Relaxed structures from a DFT study of these cases:
- an O vacancy with added N near the interface of amorphous Al2O3 on amorphous InGaZnO4
- an O vacancy near the interface of amorphous Al2O3 on amorphous InGaZnO4

They can include metastable forms and reference structures, such as a clean host or a free molecule. Learned potentials proposed many of the starting structures, and made any amorphous part.

A periodic cell (Al52Ga20In20NO157Zn20, net moment 1 μB), relaxed in r2SCAN:
270
Lattice="11 0 0 0 11 0 0 0 25.6374" pbc="T T T"
O 0.263 9.91 0.236
Ga 8.31 3.708 0.267
O 7.551 9.463 0.262
In 2.546 3.933 0.473
O 5.602 7.151 0.468
Zn 6.892 0.234 0.684
Zn 3.54 0.537 0.666
Ga 5.669 5.298 1.036
O 8.913 5.315 1.041
In 3.536 7.503 1.081
O 1.366 7.707 1.119
In 9.402 9.082 1.066
O 5.868 3.26 1.176
In 10.913 6.126 1.152
O 3.812 5.374 1.295
O 3.085 2.209 1.632
O 9.09 2.658 1.605
Zn 10.991 2.878 1.646
O 3.333 9.806 1.581
O 0.406 0.954 1.736
Zn 1.456 9.649 1.833
O 0.901 4.476 2.182
O 5.8 0.298 2.352
O 9.633 7.512 2.531
O 8.791 10.588 2.474
Ga 5.801 2.131 2.568
O 6.373 5.604 2.819
Zn 8.416 5.787 2.914
Ga 10.365 0.296 3.089
O 4.309 7.702 3.066
Ga 2.84 2.032 3.43
Zn 8.86 2.878 3.506
O 0.392 9.716 3.49
In 4.266 9.887 3.475
O 1.069 6.729 3.702
O 7.166 2.088 3.811
O 4.593 2.692 3.881
Zn 4.993 4.707 3.953
Ga 1.338 4.884 3.965
Ga 10.729 7.965 3.966
O 2.888 0.36 4.131
In 7.375 10.928 4.139
O 9.326 4.572 4.235
Zn 2.89 7.125 4.275
In 6.028 7.336 4.307
O 1.631 3.015 4.359
O 10.109 1.472 4.479
O 6.018 9.4 4.455
O 3.209 5.193 4.55
O 7.912 6.913 5.026
Zn 1.597 10.187 5.032
O 2.967 8.844 5.118
Ga 5.704 2.437 5.503
O 6.172 4.243 5.505
O 8.761 10.072 5.487
Zn 0.127 2.965 5.669
O 10.643 8.123 5.764
O 6.577 0.905 5.94
O 0.848 4.923 5.888
In 8.273 5.002 5.96
O 5.037 6.838 6.127
In 2.791 4.06 6.377
In 9.767 0.56 6.482
O 4.133 2.338 6.584
In 8.664 8.248 6.607
Zn 0.286 6.547 6.741
O 0.824 10.758 6.724
In 3.868 8.315 6.942
O 9.709 2.644 7.01
Zn 2.721 0.95 7.116
O 1.483 2.542 7.18
O 4.124 10.42 7.311
Zn 5.64 5.416 7.38
O 9.405 6.305 7.392
O 1.738 7.706 7.61
In 6.343 10.836 7.672
O 7.412 4.447 7.787
O 7.03 8.825 7.81
Ga 0.81 9.316 7.908
O 3.994 4.523 8.017
O 8.428 0.426 8.134
In 8.077 2.564 8.501
O 6.069 1.892 8.643
Ga 4.404 2.735 8.555
O 10.108 9.054 8.62
In 0.249 3.056 8.822
Zn 8.526 5.522 9.027
O 4.184 8.348 9.05
O 3.313 1.194 9.133
Ga 3.864 10.247 9.221
O 5.923 6.128 9.271
O 1.944 9.786 9.359
O 10.946 1.115 9.54
O 9.424 3.806 9.631
Zn 2.264 7.624 9.583
In 6.297 8.163 9.672
O 5.684 10.413 9.806
O 1.73 3.898 9.992
In 9.352 10.917 9.973
Ga 9.993 7.902 10.137
Zn 1.634 0.525 10.164
O 8.325 7.072 10.227
O 4.559 3.431 10.375
Ga 4.712 5.296 10.366
O 0.503 6.932 10.365
Zn 6.103 1.281 10.56
O 8.062 1.49 10.584
O 3.217 6.43 10.768
Ga 2.904 3.001 11.191
O 9.786 9.377 11.299
In 1.264 5.351 11.579
O 2.19 1.408 11.738
In 9.185 2.828 11.714
O 5.905 8.505 11.942
O 3.387 9.378 11.851
O 5.458 5.944 12.025
Zn 7.545 6.277 11.976
Ga 4.238 7.529 11.987
O 5.227 1.247 12.248
O 10.969 3.696 12.15
O 8.153 4.533 12.393
Zn 5.003 10.35 12.403
O 2.879 4.252 12.511
O 10.161 1.126 12.813
Ga 0.986 1.285 13.119
Ga 9.823 8.929 13.099
O 8.315 7.758 13.194
O 0.573 8.263 13.417
Ga 2.304 9.13 13.357
Zn 4.359 4.923 13.462
O 3.291 7.349 13.522
O 0.628 5.588 13.644
Ga 5.938 2.063 13.702
O 7.8 2.197 13.781
Ga 6.708 8.447 13.759
Al 0.033 3.981 13.9
O 5.895 3.867 14.011
O 6.263 10.204 14.045
O 1.542 10.76 13.969
Al 7.782 4.07 14.058
O 1.052 2.625 14.353
O 9.522 9.931 14.584
Al 0.679 6.963 14.652
In 9.315 1.062 14.809
O 9.507 3.839 14.822
O 7.495 5.585 15.028
O 3.138 9.233 15.118
O 5.767 7.62 15.212
Al 3.676 7.514 15.35
O 5.331 1.465 15.388
O 4.167 5.709 15.377
O 10.226 7.22 15.595
O 2.006 6.771 15.745
Al 1.98 10.43 15.723
Al 6.192 10.936 15.656
Al 5.868 5.68 15.841
O 3.103 3.427 15.888
Al 9.863 8.963 16.043
Al 1.438 2.545 16.123
Al 8.661 6.486 16.064
O 7.837 0.275 16.215
Al 2.513 5.081 16.168
O 2.273 1.016 16.329
O 10.573 1.875 16.437
O 0.733 4.279 16.387
O 8.219 8.25 16.355
O 0.487 9.639 16.415
Al 4.609 2.747 16.467
Al 9.878 3.578 16.666
O 5.778 4.088 16.793
O 5.538 9.763 16.771
Al 6.531 8.242 16.914
O 8.107 2.757 17.167
O 8.941 5.117 17.176
O 4.012 7.678 17.33
O 6.69 6.406 17.355
Al 7.333 4.255 17.611
O 2.73 10.149 17.683
Al 7.9 1.123 17.77
O 2.63 5.254 17.938
Al 4.226 9.339 17.87
O 4.292 1.911 17.977
O 1.555 2.553 18.125
Al 1.013 9.547 18.141
Al 2.633 1.037 18.193
O 10.286 3.474 18.517
Al 1.153 4.326 18.517
Al 2.864 6.899 18.465
O 1.438 7.909 18.625
O 10.23 9.059 18.61
O 6.488 0.537 18.658
O 9.329 0.779 18.742
Al 10.887 1.784 18.669
O 6.777 8.532 18.689
O 0.869 0.204 18.84
O 0.105 5.728 18.86
Al 7.226 6.842 19.103
Al 9.463 5.008 19.227
O 7.538 4.623 19.318
O 8.947 6.803 19.326
Al 10.71 7.399 19.277
Al 5.099 1.45 19.52
O 4.583 9.448 19.607
Al 9.47 10.272 19.654
Al 6.357 9.951 19.805
O 3.345 0.819 19.952
O 3.558 6.74 20.1
O 1.853 4.267 20.334
O 6.05 6.328 20.309
O 0.408 1.911 20.481
O 5.948 2.811 20.451
O 7.987 10.123 20.502
Al 0.927 0.204 20.727
Al 6.258 4.588 20.721
O 1.927 9.716 20.763
O 5.679 0.364 20.948
O 9.796 4.692 20.961
O 0.075 7.437 21.016
Al 3.659 10.279 20.971
Al 2.937 5.439 21.095
O 10.386 10.402 21.114
Al 4.977 7.503 21.157
Al 1.283 3.02 21.451
O 6.233 8.758 21.527
O 4.379 4.574 21.714
Al 1.607 8.174 21.747
Al 6.626 1.694 21.761
Al 0.063 5.767 21.835
O 3.564 8.518 21.972
Al 7.625 9.63 22.146
O 8.278 2.325 22.215
O 1.848 6.318 22.182
O 7.226 4.793 22.271
Al 8.903 4.141 22.396
O 1 0.42 22.545
O 2.66 2.446 22.488
O 0.461 3.991 22.651
O 3.866 10.963 22.761
Al 4.136 3.297 22.897
Al 10.598 10.228 22.884
N 5.117 6.715 23.018
O 9.064 9.062 23.015
O 7.134 0.145 23.092
O 5.594 2.292 23.126
O 9.793 5.927 23.117
Al 2.457 0.851 23.302
O 0.742 8.835 23.277
Al 6.582 5.756 23.609
Al 4.082 8.16 23.61
Al 5.388 10.983 23.69
Al 8.586 1.565 23.815
Al 9.267 7.446 23.767
O 9.98 0.508 24.192
O 9.303 3.518 24.189
O 7.546 7.166 24.167
O 5.376 9.245 24.242
Al 0.074 3.927 24.332
O 4.055 3.483 24.659
O 2.812 8.086 24.771
O 2.134 0.536 24.967
Al 5.713 2.688 25.027
O 6.599 4.607 25.006
Al 1.014 8.392 25.013
O 7.489 1.972 25.184
O 0.974 5.148 25.213
O 10.235 7.66 25.245
Al 6.541 8.259 25.159
O 5.197 0.852 25.252
O 0.587 2.578 25.349
Al 0.424 0.744 25.495

A periodic cell (Al52Ga20In20NO157Zn20, net moment 1 μB), relaxed in r2SCAN:
270
Lattice="11 0 0 0 11 0 0 0 25.6374" pbc="T T T"
O 0.251 9.906 0.234
Ga 8.298 3.705 0.265
O 7.544 9.46 0.251
In 2.538 3.928 0.47
O 5.593 7.148 0.454
Zn 6.881 0.228 0.675
Zn 3.531 0.529 0.657
Ga 5.662 5.295 1.029
O 8.906 5.313 1.034
In 10.907 6.123 1.141
In 3.528 7.499 1.069
O 1.358 7.704 1.105
In 9.393 9.077 1.062
O 5.869 3.256 1.17
O 3.805 5.37 1.285
O 3.08 2.2 1.621
O 9.081 2.653 1.599
Zn 10.981 2.872 1.644
O 3.326 9.797 1.57
O 0.397 0.95 1.734
Zn 1.45 9.641 1.828
O 0.896 4.47 2.169
O 5.791 0.292 2.34
O 9.629 7.505 2.522
O 8.787 10.579 2.474
Ga 5.797 2.123 2.561
O 6.367 5.598 2.811
Zn 8.411 5.78 2.91
Ga 10.361 0.288 3.09
O 4.307 7.694 3.055
Ga 2.837 2.022 3.42
Zn 8.853 2.868 3.502
O 0.388 9.707 3.484
In 4.264 9.878 3.464
O 1.066 6.72 3.688
O 7.159 2.076 3.806
O 4.588 2.684 3.872
Zn 4.991 4.699 3.949
Ga 1.333 4.875 3.954
Ga 10.725 7.955 3.959
O 2.884 0.349 4.119
In 7.375 10.92 4.141
O 9.319 4.562 4.228
O 1.623 3.005 4.341
Zn 2.888 7.115 4.265
In 6.025 7.329 4.301
O 6.017 9.393 4.441
O 10.1 1.462 4.48
O 3.204 5.183 4.539
O 7.909 6.905 5.02
Zn 1.595 10.175 5.024
O 2.966 8.833 5.109
Ga 5.7 2.425 5.497
O 6.169 4.231 5.499
O 8.761 10.065 5.492
Zn 0.119 2.951 5.656
O 10.641 8.11 5.756
O 6.573 0.895 5.937
O 0.841 4.91 5.875
In 8.269 4.994 5.956
O 5.031 6.823 6.117
In 2.784 4.047 6.363
In 9.765 0.55 6.495
O 4.126 2.325 6.572
In 8.665 8.24 6.609
Zn 0.282 6.532 6.733
O 0.823 10.744 6.715
In 3.863 8.299 6.936
O 9.703 2.636 7.01
Zn 2.718 0.934 7.101
O 1.478 2.529 7.164
O 4.123 10.402 7.303
Zn 5.633 5.402 7.375
O 9.402 6.291 7.385
O 1.735 7.687 7.6
In 6.337 10.827 7.671
O 7.409 4.438 7.783
O 7.019 8.812 7.8
Ga 0.803 9.298 7.895
O 3.982 4.509 8.007
O 8.419 0.417 8.144
In 8.069 2.559 8.506
Ga 4.391 2.721 8.547
O 6.058 1.886 8.637
O 10.099 9.034 8.596
In 0.239 3.046 8.8
Zn 8.526 5.512 9.023
O 4.178 8.332 9.044
O 3.304 1.177 9.112
Ga 3.856 10.229 9.214
O 5.91 6.112 9.264
O 1.936 9.767 9.345
O 10.935 1.098 9.501
O 9.428 3.804 9.633
Zn 2.248 7.601 9.575
In 6.289 8.147 9.662
O 5.675 10.403 9.803
O 1.701 3.884 9.996
In 9.338 10.929 9.995
Zn 1.625 0.516 10.127
Ga 9.981 7.894 10.118
O 8.311 7.064 10.216
O 4.535 3.418 10.369
Ga 4.694 5.283 10.356
O 0.483 6.913 10.354
Zn 6.092 1.279 10.554
O 8.05 1.51 10.581
O 3.199 6.411 10.761
Ga 2.882 2.991 11.191
O 9.771 9.365 11.283
In 1.22 5.324 11.583
O 2.175 1.386 11.707
In 9.191 2.837 11.722
O 3.38 9.363 11.83
O 5.896 8.489 11.933
O 5.441 5.931 12.017
Zn 7.533 6.275 11.967
Ga 4.223 7.514 11.972
O 5.204 1.236 12.236
O 10.969 3.668 12.219
O 8.13 4.53 12.381
Zn 4.994 10.337 12.382
O 2.855 4.236 12.517
O 10.131 1.072 12.765
Ga 0.954 1.25 13.07
Ga 9.811 8.933 13.086
O 8.306 7.756 13.189
Ga 2.298 9.118 13.338
Zn 4.345 4.91 13.448
O 0.559 8.265 13.402
O 3.278 7.345 13.511
O 0.604 5.598 13.627
Ga 5.918 2.05 13.688
O 7.779 2.179 13.75
Ga 6.694 8.439 13.747
O 1.537 10.742 13.945
O 5.88 3.855 14.008
Al 0.072 3.979 14
Al 7.764 4.055 14.042
O 6.247 10.195 14.036
O 1.034 2.539 14.335
Al 0.665 6.968 14.637
O 9.512 9.934 14.575
In 9.304 1.068 14.784
O 9.47 3.784 14.811
O 7.488 5.575 15.017
O 3.133 9.226 15.109
O 5.758 7.608 15.204
Al 3.661 7.505 15.338
O 5.317 1.457 15.378
O 4.149 5.7 15.363
O 10.215 7.222 15.586
Al 6.179 10.928 15.645
O 1.99 6.772 15.734
Al 1.97 10.423 15.698
Al 5.854 5.674 15.821
O 3.092 3.418 15.867
Al 8.649 6.487 16.048
Al 9.853 8.964 16.029
Al 1.438 2.527 16.092
Al 2.474 5.068 16.131
O 7.824 0.284 16.198
O 0.692 4.269 16.158
O 2.27 1.001 16.322
O 8.208 8.251 16.345
O 0.48 9.635 16.401
O 10.566 1.863 16.46
Al 4.601 2.746 16.451
Al 9.863 3.575 16.643
O 5.767 4.087 16.782
O 5.528 9.753 16.762
Al 6.522 8.234 16.902
O 8.101 2.765 17.173
O 8.943 5.121 17.161
O 6.688 6.395 17.341
O 3.998 7.66 17.322
Al 7.324 4.269 17.595
O 2.727 10.139 17.68
Al 7.886 1.125 17.755
O 2.569 5.235 17.908
Al 4.216 9.322 17.862
O 4.284 1.916 17.965
O 1.553 2.577 18.081
Al 1.009 9.548 18.125
Al 2.628 1.035 18.174
Al 2.839 6.88 18.445
O 10.309 3.493 18.487
O 6.476 0.533 18.644
Al 10.875 1.778 18.602
Al 1.166 4.305 18.619
O 1.425 7.907 18.613
O 10.227 9.065 18.603
O 9.315 0.781 18.728
O 6.765 8.524 18.678
O 0.867 0.214 18.81
O 0.116 5.723 18.884
Al 7.222 6.835 19.092
Al 9.459 5.012 19.21
O 7.535 4.632 19.305
O 8.947 6.804 19.304
Al 10.706 7.405 19.27
Al 5.092 1.451 19.506
O 4.573 9.435 19.601
Al 9.458 10.277 19.642
Al 6.347 9.948 19.793
O 3.337 0.82 19.937
O 3.543 6.719 20.079
O 6.041 6.326 20.297
O 0.409 1.925 20.438
O 5.945 2.812 20.441
O 1.87 4.243 20.357
O 7.977 10.118 20.489
Al 0.916 0.217 20.7
Al 6.258 4.587 20.712
O 1.913 9.724 20.749
O 5.669 0.365 20.934
O 9.786 4.693 20.947
O 0.06 7.448 21.012
Al 3.647 10.281 20.955
Al 2.937 5.44 21.109
Al 4.966 7.506 21.136
O 10.376 10.417 21.098
Al 1.269 2.995 21.466
O 6.222 8.757 21.517
O 4.376 4.573 21.72
Al 1.594 8.183 21.738
Al 6.62 1.691 21.751
Al 0.045 5.773 21.826
O 3.546 8.51 21.955
Al 7.616 9.628 22.134
O 8.272 2.324 22.207
O 1.829 6.317 22.173
O 7.221 4.793 22.262
Al 8.9 4.141 22.389
O 0.988 0.447 22.52
O 2.655 2.444 22.495
O 0.436 3.98 22.644
O 3.855 10.956 22.747
Al 4.133 3.292 22.898
Al 10.59 10.24 22.867
N 5.107 6.715 23
O 9.059 9.063 22.999
O 7.124 0.142 23.078
O 5.587 2.284 23.118
O 9.777 5.928 23.104
Al 2.447 0.843 23.294
O 0.74 8.855 23.267
Al 6.572 5.756 23.599
Al 4.072 8.158 23.595
Al 5.378 10.981 23.677
Al 8.581 1.569 23.809
Al 9.255 7.449 23.756
O 9.975 0.508 24.181
O 9.292 3.515 24.185
O 7.535 7.167 24.154
O 5.366 9.243 24.229
Al 0.064 3.917 24.33
O 4.051 3.479 24.657
O 2.802 8.082 24.756
O 2.122 0.521 24.956
Al 5.707 2.681 25.023
O 6.591 4.606 24.996
Al 1.006 8.396 25.003
Al 6.531 8.258 25.148
O 5.186 0.846 25.241
O 7.481 1.966 25.176
O 0.966 5.141 25.202
O 10.229 7.659 25.23
O 0.58 2.57 25.345
Al 0.415 0.738 25.493

A periodic cell (Al52Ga20In20NO157Zn20, charge +1), relaxed in r2SCAN:
270
Lattice="11 0 0 0 11 0 0 0 25.6374" pbc="T T T"
O 7.578 9.425 0.228
O 0.234 9.872 0.214
In 2.502 3.911 0.521
Ga 8.274 3.435 0.58
Zn 6.834 0.137 0.675
Zn 3.554 0.504 0.707
O 5.574 7.269 0.668
O 6.162 3.34 1.06
O 8.782 5.159 1.106
Ga 5.585 5.417 1.129
In 10.829 6.055 1.117
In 9.407 9.045 1.12
In 3.432 7.509 1.214
O 1.266 7.686 1.156
O 3.745 5.371 1.373
O 3.289 9.753 1.609
O 3.135 2.197 1.66
O 0.485 0.826 1.805
O 9.185 2.43 1.798
Zn 0.081 2.765 1.794
Zn 1.408 9.683 1.846
O 5.601 0.393 2.163
O 0.868 4.468 2.174
Ga 5.828 2.173 2.512
O 9.636 7.414 2.532
O 8.81 10.483 2.587
O 6.343 5.597 2.884
Zn 8.385 5.736 2.98
Ga 10.379 0.25 3.166
O 4.305 7.693 3.155
Ga 2.894 2.008 3.458
O 0.396 9.65 3.531
In 4.292 9.892 3.478
Zn 8.878 2.782 3.686
O 1.135 6.69 3.731
O 7.145 1.989 3.799
O 4.641 2.717 3.851
Ga 1.341 4.846 3.972
Ga 10.76 7.881 3.964
Zn 5.001 4.725 4.06
O 2.934 0.349 4.191
O 1.579 2.957 4.272
O 9.305 4.526 4.269
In 6.074 7.372 4.335
O 6.109 9.445 4.338
In 7.531 10.923 4.339
Zn 2.921 7.097 4.403
O 10.087 1.377 4.585
O 3.198 5.143 4.607
Zn 1.616 10.13 5.029
O 7.942 6.91 5.064
O 3.028 8.842 5.185
Ga 5.732 2.396 5.502
O 6.216 4.196 5.537
Zn 0.138 2.833 5.663
O 8.832 10.091 5.743
O 10.682 8.044 5.758
O 0.82 4.833 5.884
O 6.657 0.926 6.044
In 8.291 4.995 6.003
O 5.058 6.795 6.118
In 2.77 4.028 6.407
O 4.134 2.313 6.542
Zn 0.316 6.476 6.743
In 8.743 8.211 6.713
O 0.924 10.692 6.755
In 9.876 0.474 6.865
In 3.944 8.284 6.994
Zn 2.78 0.869 7.067
O 9.721 2.6 7.085
O 1.499 2.479 7.164
Zn 5.654 5.378 7.391
O 9.44 6.235 7.414
O 4.219 10.376 7.365
O 1.814 7.594 7.604
O 7.419 4.434 7.827
O 7.004 8.779 7.81
In 6.406 10.821 7.776
Ga 0.87 9.196 7.872
O 3.994 4.491 8.03
O 8.419 0.394 8.424
Ga 4.378 2.695 8.531
O 10.154 8.902 8.483
O 6.039 1.885 8.647
In 8.053 2.563 8.551
In 0.237 3.07 8.774
O 3.311 1.159 9.084
Zn 8.526 5.532 9.053
O 4.211 8.3 9.102
O 10.9 1.05 9.327
O 5.926 6.096 9.28
O 1.959 9.724 9.34
Ga 3.877 10.194 9.273
Zn 2.252 7.563 9.592
O 9.454 3.847 9.655
In 6.321 8.137 9.681
O 5.667 10.41 9.918
Zn 1.604 0.528 9.979
O 1.662 3.928 9.994
Ga 9.984 7.948 10.093
O 8.314 7.096 10.228
Ga 4.689 5.265 10.334
In 9.356 0.208 10.435
O 4.516 3.396 10.38
O 0.475 6.951 10.4
Zn 5.995 1.387 10.573
O 7.927 1.742 10.67
O 3.187 6.366 10.773
Ga 2.844 3.019 11.167
O 9.738 9.372 11.298
O 2.114 1.403 11.585
In 1.198 5.354 11.615
In 9.156 3.053 11.707
O 3.423 9.338 11.771
O 5.415 5.903 12.017
Zn 7.493 6.37 11.979
Ga 4.229 7.485 11.965
O 5.93 8.437 11.982
O 5.167 1.222 12.271
O 10.981 3.671 12.286
Zn 5.064 10.31 12.297
O 8.111 4.656 12.45
O 10.07 1.023 12.455
O 2.798 4.195 12.558
Ga 0.874 1.275 12.906
Ga 9.809 8.941 13.11
Ga 2.295 9.123 13.246
O 8.32 7.769 13.262
Zn 4.341 4.856 13.416
O 0.552 8.291 13.403
O 3.235 7.364 13.484
O 0.561 5.638 13.647
Ga 5.949 2.019 13.684
O 7.814 2.204 13.748
Ga 6.704 8.462 13.797
O 1.512 10.771 13.779
O 5.874 3.825 14.008
Al 0.058 4.011 14.085
Al 7.728 4.093 14.073
O 6.282 10.219 14.054
O 0.798 2.389 14.33
O 9.515 9.994 14.584
Al 0.648 7.018 14.651
In 9.32 1.102 14.764
O 9.413 3.835 14.846
O 3.098 9.271 15.05
O 7.443 5.606 15.053
O 5.713 7.629 15.214
O 4.109 5.711 15.311
Al 3.632 7.542 15.295
O 5.34 1.462 15.379
Al 1.921 10.493 15.508
O 10.219 7.301 15.631
Al 6.202 10.943 15.667
O 3.056 3.393 15.768
Al 5.798 5.733 15.82
O 1.974 6.796 15.751
O 0.676 4.261 15.994
Al 2.454 5.051 16.046
Al 8.653 6.535 16.008
Al 1.384 2.51 16.05
Al 9.822 9.045 16.106
O 7.845 0.333 16.22
O 2.244 0.999 16.27
O 8.16 8.279 16.317
O 0.494 9.731 16.302
Al 4.591 2.779 16.378
O 10.502 1.883 16.491
Al 9.787 3.582 16.654
O 5.718 4.134 16.756
O 5.532 9.772 16.787
Al 6.499 8.237 16.922
O 8.056 2.85 17.23
O 8.93 5.188 17.172
O 3.953 7.698 17.261
O 6.62 6.415 17.369
Al 7.26 4.376 17.581
O 2.769 10.22 17.74
Al 7.899 1.186 17.767
O 2.511 5.208 17.828
O 4.294 1.969 17.908
Al 4.201 9.331 17.854
O 1.532 2.594 18.02
Al 1.024 9.649 17.997
Al 2.645 1.083 18.114
Al 2.695 6.901 18.257
O 10.149 9.161 18.422
O 10.329 3.556 18.465
O 1.357 8.008 18.473
O 6.482 0.555 18.63
Al 10.885 1.812 18.633
Al 1.139 4.316 18.63
O 6.723 8.524 18.706
O 0.863 0.212 18.823
O 9.312 0.864 18.77
O 0.134 5.813 18.826
Al 9.466 5.113 19.119
Al 7.198 6.818 19.138
Al 10.695 7.515 19.159
O 7.46 4.795 19.289
O 8.947 6.894 19.28
Al 5.132 1.562 19.445
Al 9.506 10.337 19.632
O 4.551 9.371 19.656
Al 6.386 10 19.774
O 3.307 0.963 19.884
O 3.409 6.787 19.885
O 1.777 4.235 20.349
O 0.446 1.919 20.42
O 6.035 2.813 20.427
O 5.972 6.428 20.388
O 8.01 10.171 20.486
Al 1.031 0.213 20.701
Al 6.173 4.619 20.714
Al 4.817 7.777 20.731
O 9.823 4.786 20.842
O 5.557 0.398 20.86
O 0.113 7.628 20.898
O 2.158 9.74 20.905
Al 3.784 10.585 20.916
Al 2.891 5.478 20.959
O 10.492 10.379 21.062
Al 1.196 3.01 21.527
O 4.354 4.603 21.474
O 6.172 8.818 21.476
Al 10.932 5.997 21.646
Al 1.693 8.17 21.78
Al 6.557 1.708 21.852
O 1.696 6.212 22.079
O 3.648 7.915 22.131
Al 7.594 9.645 22.114
O 7.349 4.781 22.167
O 8.293 2.28 22.273
Al 9.078 4.045 22.291
O 1.07 0.517 22.513
O 2.641 2.685 22.606
O 10.98 3.609 22.68
O 3.848 10.979 22.725
Al 10.655 10.275 22.854
O 6.909 0.08 23.005
Al 4.162 3.7 23.045
O 9.788 6.014 23.011
O 9.06 9.113 22.977
O 5.623 2.591 23.131
Al 2.51 1.004 23.332
O 0.761 8.833 23.282
Al 6.727 5.758 23.44
N 4.9 5.715 23.745
Al 9.269 7.503 23.733
Al 5.287 10.632 23.681
Al 4.109 7.572 23.781
Al 8.7 1.703 23.913
O 7.531 7.169 24.111
O 10.025 0.531 24.176
O 5.306 8.918 24.194
O 9.17 3.497 24.413
Al 10.97 3.806 24.412
O 3.96 3.236 24.803
O 2.764 7.866 24.821
O 5.913 5.055 24.868
O 2.152 0.526 24.968
Al 5.613 2.458 24.966
Al 0.994 8.335 25.03
O 5.152 0.67 25.127
O 7.457 1.829 25.216
O 0.904 5.074 25.171
O 10.185 7.621 25.244
Al 6.547 8.188 25.226
Al 0.452 0.692 25.52
O 0.541 2.515 25.457
